Relaxed point defects in NiCo3Be4 (Im-3m)

Each is one defect in a periodic cell, named by the atoms that it adds and removes. Nearby atoms may have rearranged, and its site needn't be the most stable one. Unless it was free, the lattice is the bulk crystal's, which may come from another functional.

One interstitial H atom (Be32Co24HNi8), relaxed in r2SCAN with the lattice free:
65
Lattice="-5.1429 -5.166 5.1429 10.2858 0 -10.2858 0.0064 -10.332 10.2922" pbc="T T T"
Be 8.982 -3.851 -6.411
Co 5.154 -2.584 -5.14
Co 7.687 -2.584 -5.113
H 6.302 -2.584 -3.992
Be 6.449 -4.089 -3.845
Co 2.577 -5.167 -2.574
Co 5.127 -5.2 -2.558
Co 5.181 -2.584 -2.607
Be 6.432 -9.026 -1.274
Be 9.023 -9.025 -1.27
Be 3.839 -6.483 -1.268
Be 6.432 -6.473 -1.274
Be 3.883 -3.851 -1.311
Co 5.135 -7.75 0.012
Ni 5.145 -5.167 -0.006
Co 2.593 -5.133 -0.024
Co 2.578 -2.584 -0.011
Be 6.433 -11.614 1.286
Be 3.85 -9.061 1.282
Be 6.437 -9.051 1.282
Be 3.85 -6.438 1.282
Be 1.306 -6.245 1.298
Be 1.294 -3.872 1.286
Co 2.599 -10.367 2.591
Co 5.145 -10.331 2.572
Ni 2.572 -7.75 2.564
Co 5.143 -7.75 2.555
Co -2.566 -5.167 2.569
Co -0.016 -5.133 2.585
Co -0.003 -2.584 2.57
Be 1.29 -9.061 3.842
Be 3.856 -9.022 3.848
Be -1.26 -6.482 3.831
Be 1.29 -6.438 3.842
Be 3.88 -11.64 3.872
Be 6.437 -11.604 3.859
Co 2.58 -10.331 5.137
Ni 5.138 -10.304 5.13
Co 0.02 -7.75 5.127
Co 2.563 -7.75 5.135
Co -2.55 -5.2 5.119
Ni 0.002 -5.167 5.137
Co 2.585 -12.916 5.153
Be 3.867 -14.227 6.429
Be 1.294 -11.614 6.425
Be 3.867 -11.604 6.429
Be 1.29 -9.051 6.429
Be -1.266 -9.026 6.424
Be -3.849 -6.461 6.429
Be -1.266 -6.473 6.424
Ni 2.587 -12.916 7.7
Co -2.544 -10.298 7.734
Co 0.002 -10.335 7.715
Ni -2.561 -7.75 7.717
Be 1.292 -14.193 8.984
Be -1.287 -11.643 8.991
Be 1.292 -11.638 8.984
Co 0.008 -12.916 10.286
Ni -0.005 -10.362 10.273
Co -2.563 -10.335 10.28
Be -1.294 -14.193 11.57
Be -1.294 -11.638 11.57
Co -5.125 -12.916 12.862
Ni -2.578 -12.916 12.865
Be -3.849 -14.227 14.145
